Relaxed structures from a DFT study of one Ta atom on free-standing monolayer 1H-MoS2 with O in place of one S of the upper face

They can include metastable forms and reference structures, such as a clean host or a free molecule. Learned potentials proposed many of the starting structures, and made any amorphous part.

A slab (Mo27OS53Ta, net moment 3 μB), relaxed in r2SCAN+rVV10:
82
Lattice="14.2758 8.2421 0 -14.2758 8.2421 0 0 0 17" pbc="T T F"
S -0.013 0.017 6.041
S -11.058 8.201 6.049
S 11.033 8.201 6.049
S -4.77 2.76 6.125
S -1.604 2.805 6.077
S 1.579 2.805 6.077
S 4.745 2.76 6.125
S -6.349 5.498 6.135
S -3.191 5.495 6.145
S -0.013 5.513 6.134
S 3.166 5.495 6.145
S 6.324 5.498 6.135
S 9.491 5.481 6.119
S -7.926 8.241 6.124
S -4.763 8.247 6.145
S -1.598 8.249 6.148
S 1.573 8.249 6.148
S 4.738 8.247 6.145
S 7.901 8.241 6.124
S -6.358 10.988 6.135
S -3.177 10.997 6.139
S -0.013 10.999 6.14
S 3.152 10.997 6.139
S 6.333 10.988 6.135
S 4.759 13.723 6.118
S -1.581 13.751 6.108
S 1.556 13.751 6.108
Mo -12.657 9.166 7.539
Mo 12.632 9.166 7.539
Mo -0.012 14.729 7.648
Mo -3.187 3.652 7.69
Mo -0.013 3.663 7.661
Mo 3.163 3.652 7.69
Mo 6.331 3.664 7.69
Mo -7.942 6.41 7.682
Mo -4.771 6.414 7.702
Mo -1.6 6.41 7.7
Mo 1.575 6.41 7.7
Mo 4.746 6.414 7.702
Mo 7.917 6.41 7.682
Mo 11.091 6.413 7.652
Mo -9.529 9.155 7.659
Mo -6.357 9.159 7.693
Mo -3.181 9.168 7.702
Mo -0.012 9.169 7.703
Mo 3.156 9.168 7.702
Mo 6.332 9.159 7.694
Mo 9.504 9.155 7.659
Mo -4.771 11.907 7.688
Mo -1.591 11.932 7.687
Mo 1.566 11.932 7.687
Mo 4.746 11.907 7.688
Mo 7.92 11.907 7.69
Mo 3.159 14.655 7.652
S -6.364 5.496 9.249
S -0.013 5.481 9.241
S 6.339 5.496 9.249
S 9.517 5.503 9.229
S -11.161 8.236 9.185
S -7.959 8.243 9.237
S 7.934 8.243 9.237
S 11.137 8.236 9.185
S -9.525 10.973 9.235
S -6.357 10.993 9.247
S -3.176 11.014 9.249
S -0.012 11.018 9.25
S 3.151 11.014 9.249
S 6.332 10.993 9.247
S 9.5 10.973 9.235
S 4.734 13.745 9.229
S -1.572 13.809 9.217
S 1.547 13.809 9.217
S -1.559 2.691 9.262
S 1.534 2.691 9.262
S -3.187 5.485 9.25
S 3.162 5.485 9.25
S -1.598 8.248 9.258
S 1.573 8.248 9.258
S -4.772 8.25 9.256
S 4.747 8.25 9.256
Ta -0.012 0.712 9.686
O -0.011 16.029 10.959

A slab (Mo27OS53Ta, net moment 3 μB), relaxed in r2SCAN+rVV10:
82
Lattice="14.2758 8.2421 0 -14.2758 8.2421 0 0 0 17" pbc="T T F"
S 0.289 16.294 6.662
S -1.595 3.132 6.795
S 10.812 8.071 6.778
S 1.583 2.736 7.03
S -4.773 2.764 7.028
S 4.758 2.753 7.033
S -6.335 5.505 7.025
S 3.17 5.481 7.046
S 6.33 5.484 7.042
S -3.202 5.573 7.035
S 0.021 5.558 7.034
S -11.014 8.225 6.955
S -7.903 8.244 7.024
S 1.59 8.248 7.046
S 4.747 8.219 7.044
S 7.88 8.234 7.036
S -4.754 8.276 7.042
S -1.585 8.269 7.042
S -6.352 10.992 7.043
S -3.166 10.996 7.043
S 0.002 10.978 7.033
S 3.193 10.957 7.025
S 6.345 10.974 7.023
S 1.644 13.648 6.967
S -4.782 13.696 7.038
S -1.57 13.72 7.017
S 4.801 13.71 6.998
Mo -1.572 0.935 7.33
Mo -12.636 9.055 8.477
Mo 0.095 14.625 8.484
Mo 3.205 14.631 8.527
Mo 3.159 3.638 8.591
Mo -6.353 3.667 8.577
Mo -3.201 3.729 8.569
Mo -0.022 3.718 8.569
Mo 6.336 3.658 8.601
Mo -7.922 6.408 8.575
Mo -1.586 6.447 8.596
Mo 1.595 6.424 8.603
Mo 4.751 6.393 8.607
Mo 7.914 6.397 8.593
Mo 11.092 6.407 8.563
Mo -4.771 6.45 8.594
Mo -9.5 9.145 8.569
Mo 3.177 9.15 8.601
Mo 6.325 9.15 8.594
Mo -6.344 9.167 8.599
Mo -3.166 9.178 8.606
Mo 0.005 9.167 8.603
Mo 9.49 9.155 8.564
Mo -4.762 11.895 8.601
Mo -1.572 11.916 8.589
Mo 1.614 11.881 8.574
Mo 4.77 11.895 8.577
Ta -1.329 0.801 9.675
O 0.309 16.288 9.733
S 1.533 2.647 10.08
S -4.761 2.756 10.106
S -9.515 5.493 10.119
S -6.351 5.497 10.141
S -3.198 5.544 10.14
S 0.013 5.522 10.143
S -11.099 8.215 10.091
S -7.933 8.234 10.141
S 7.91 8.245 10.134
S -9.532 10.968 10.144
S 0.015 11.005 10.147
S 3.189 10.988 10.146
S 6.345 10.991 10.143
S -4.754 13.723 10.133
S 1.615 13.732 10.091
S -1.52 13.802 10.089
S 3.162 5.464 10.159
S 6.34 5.484 10.162
S 4.753 8.229 10.161
S -4.761 8.267 10.161
S -1.582 8.262 10.165
S 1.59 8.25 10.163
S -6.353 10.99 10.161
S -3.156 11.012 10.16
S -1.61 3.034 10.338
S 10.897 8.129 10.338

A slab (Mo27OS53Ta, net moment 3 μB), relaxed in r2SCAN+rVV10:
82
Lattice="14.2758 8.2421 0 -14.2758 8.2421 0 0 0 17" pbc="T T F"
S -1.585 2.815 6.045
S 1.648 13.701 6.045
S -0.02 16.47 6.038
S 1.578 2.72 6.106
S -9.503 5.485 6.117
S -6.348 5.49 6.133
S -3.185 5.507 6.121
S 0.001 5.508 6.117
S 3.165 5.479 6.138
S 6.334 5.485 6.147
S -11.13 8.245 6.106
S -7.946 8.241 6.138
S -4.772 8.242 6.143
S -1.598 8.243 6.133
S 1.582 8.238 6.133
S 4.754 8.228 6.143
S 7.923 8.242 6.143
S 11.045 8.213 6.074
S -9.531 10.979 6.139
S -6.357 10.981 6.147
S -3.175 10.979 6.143
S -0.016 10.978 6.122
S 3.178 10.969 6.121
S 6.342 10.975 6.133
S 9.501 10.977 6.122
S -4.779 13.723 6.132
S -1.639 13.697 6.074
Mo -1.622 0.947 7.535
Mo 0.011 14.603 7.535
Mo -0.007 3.657 7.649
Mo -12.762 9.114 7.646
Mo 3.166 14.646 7.649
Mo 3.148 3.637 7.686
Mo -3.175 3.661 7.656
Mo -7.938 6.404 7.686
Mo -4.765 6.405 7.692
Mo -1.592 6.408 7.68
Mo 1.579 6.404 7.686
Mo 4.746 6.397 7.701
Mo 7.926 6.406 7.698
Mo -9.55 9.146 7.686
Mo -6.361 9.151 7.701
Mo -3.18 9.152 7.7
Mo -0.007 9.153 7.688
Mo 3.167 9.152 7.692
Mo 6.337 9.151 7.7
Mo 9.521 9.161 7.687
Mo -7.946 11.895 7.701
Mo -4.763 11.899 7.698
Mo -1.58 11.903 7.687
Mo 1.585 11.9 7.657
Mo 4.755 11.899 7.68
Mo 7.925 11.899 7.688
Mo -3.177 14.648 7.658
S -1.563 2.707 9.182
S 1.531 2.682 9.215
S -4.752 2.755 9.233
S -6.353 5.489 9.245
S -3.17 5.476 9.235
S -0.007 5.475 9.227
S 3.15 5.469 9.248
S -11.185 8.224 9.215
S -7.962 8.232 9.248
S -1.589 8.231 9.247
S 1.579 8.235 9.245
S 7.933 8.243 9.248
S -9.547 10.97 9.249
S -3.168 10.988 9.248
S 0.012 10.988 9.233
S 3.159 10.997 9.235
S 6.336 10.989 9.247
S -4.751 13.739 9.239
S 4.74 13.738 9.227
S 1.564 13.774 9.182
S 6.335 5.486 9.257
S -4.77 8.232 9.254
S 4.746 8.234 9.254
S 11.168 8.231 9.259
S -6.355 10.982 9.256
S -1.561 13.795 9.259
Ta -0.621 16.123 9.68
O 0.381 0.219 10.962

A slab (Mo27OS53Ta, net moment 3 μB), relaxed in r2SCAN+rVV10:
82
Lattice="14.2758 8.2421 0 -14.2758 8.2421 0 0 0 17" pbc="T T F"
S -0.01 0.292 6.732
S 3.463 10.864 6.84
S -3.432 10.874 6.945
S -4.72 2.78 6.999
S 4.72 2.8 6.998
S -1.611 2.883 6.957
S 1.602 2.892 6.951
S -9.488 5.519 6.995
S -6.349 5.502 7.006
S -3.192 5.55 7.016
S 6.347 5.507 7.011
S 9.5 5.506 7.023
S -0.009 5.591 7.013
S 3.172 5.566 7.013
S -4.848 8.21 7.024
S 4.829 8.211 7.01
S 7.971 8.248 7.008
S -11.109 8.317 6.967
S -7.973 8.263 7.006
S 1.575 8.299 7.048
S 11.108 8.292 6.984
S -6.45 10.987 7.014
S 6.469 10.977 6.985
S 1.588 13.795 7.013
S -1.635 8.278 7.062
S -0.085 10.98 7.069
S -1.606 13.707 7.059
Mo -1.564 1.062 8.478
Mo 1.555 1.07 8.47
Mo -0.004 3.745 8.535
Mo -11.071 6.491 8.535
Mo 2.159 11.725 8.499
Mo 4.91 11.885 8.541
Ta 0 15.216 8.485
Mo -6.289 3.672 8.565
Mo -3.165 3.723 8.564
Mo 3.153 3.737 8.56
Mo 6.285 3.685 8.573
Mo -7.937 6.425 8.56
Mo -4.8 6.405 8.584
Mo -1.618 6.447 8.588
Mo 4.785 6.416 8.577
Mo 7.93 6.422 8.572
Mo 1.593 6.471 8.583
Mo 11.073 6.476 8.564
Mo -3.31 9.12 8.605
Mo 3.266 9.141 8.562
Mo -9.562 9.21 8.55
Mo -6.421 9.158 8.581
Mo -0.033 9.154 8.625
Mo 6.407 9.161 8.566
Mo 9.555 9.195 8.558
Mo -2.061 11.657 8.628
Mo -4.891 11.884 8.585
Mo 0.047 12.775 8.635
O -0.002 0.315 9.651
S -4.714 2.77 10.127
S -1.563 2.809 10.103
S 1.559 2.812 10.099
S 4.701 2.782 10.125
S -9.512 5.518 10.093
S -6.369 5.493 10.134
S -3.192 5.521 10.144
S -0.003 5.541 10.125
S 3.172 5.542 10.137
S 6.348 5.507 10.139
S 9.504 5.527 10.123
S 4.828 8.226 10.13
S -11.182 8.323 10.071
S -8.005 8.255 10.123
S 1.604 8.293 10.141
S 7.981 8.258 10.124
S 11.179 8.315 10.088
S -6.467 10.988 10.146
S 6.449 10.986 10.13
S -1.623 13.772 10.128
S 1.593 13.864 10.122
S -4.87 8.199 10.158
S -1.647 8.245 10.155
S 3.422 10.913 10.212
S -0.242 10.982 10.212
S -3.477 10.884 10.268

A slab (Mo27OS53Ta, net moment 3 μB), relaxed in r2SCAN+rVV10:
82
Lattice="14.2758 8.2421 0 -14.2758 8.2421 0 0 0 17" pbc="T T F"
S 0.003 0.311 6.66
S -1.612 2.892 6.917
S 1.615 2.895 6.918
S -11.091 8.311 6.942
S 11.095 8.31 6.927
S -3.478 10.868 6.877
S -0.261 10.951 6.931
S -1.629 13.722 6.928
S 1.633 13.773 6.939
S -4.732 2.786 6.988
S 4.726 2.8 6.981
S -9.472 5.493 7.02
S -6.355 5.494 7.013
S -3.199 5.545 6.992
S 6.341 5.514 6.999
S 9.476 5.507 6.975
S 0.001 5.595 6.978
S 3.185 5.574 6.995
S -4.861 8.198 6.999
S 4.822 8.239 7.035
S -7.972 8.251 7.001
S -1.646 8.256 7.004
S 1.608 8.318 7.024
S 7.956 8.259 7.002
S 3.421 10.912 6.965
S -6.463 10.984 6.991
S 6.452 10.983 7.022
Mo -1.558 1.057 8.419
Mo 1.56 1.065 8.426
Ta 0.004 15.206 8.382
Mo -3.158 3.72 8.539
Mo 0.002 3.744 8.496
Mo 3.156 3.738 8.537
Mo -11.066 6.493 8.518
Mo 11.078 6.474 8.48
Mo -9.558 9.211 8.536
Mo -0.035 9.156 8.543
Mo 9.562 9.193 8.535
Mo -2.058 11.656 8.506
Mo -4.888 11.885 8.545
Mo 0.057 12.761 8.462
Mo -6.282 3.671 8.579
Mo 6.288 3.687 8.558
Mo -7.93 6.427 8.572
Mo -4.795 6.405 8.571
Mo -1.614 6.446 8.55
Mo 4.787 6.419 8.574
Mo 7.935 6.423 8.552
Mo 1.596 6.475 8.555
Mo -3.309 9.12 8.555
Mo 3.268 9.15 8.612
Mo -6.418 9.159 8.564
Mo 6.414 9.163 8.588
Mo 4.924 11.886 8.614
Mo 2.184 11.758 8.681
O -0.002 0.289 9.58
S -11.19 8.329 10.048
S 11.205 8.293 10.032
S -1.587 13.748 9.991
S 1.56 13.88 10.047
S -4.687 2.76 10.116
S -1.55 2.792 10.06
S 1.555 2.803 10.063
S 4.701 2.786 10.108
S -9.512 5.547 10.117
S -6.351 5.501 10.14
S -3.175 5.521 10.12
S -0.003 5.538 10.088
S 3.165 5.539 10.119
S 6.36 5.505 10.127
S 9.536 5.527 10.074
S -4.852 8.21 10.133
S 8.008 8.247 10.118
S -7.998 8.271 10.118
S -1.635 8.264 10.098
S 1.573 8.289 10.115
S -6.45 10.995 10.124
S -0.087 11.002 10.085
S 4.839 8.207 10.151
S -3.43 10.889 10.2
S 6.487 10.978 10.17
S 3.48 10.871 10.34
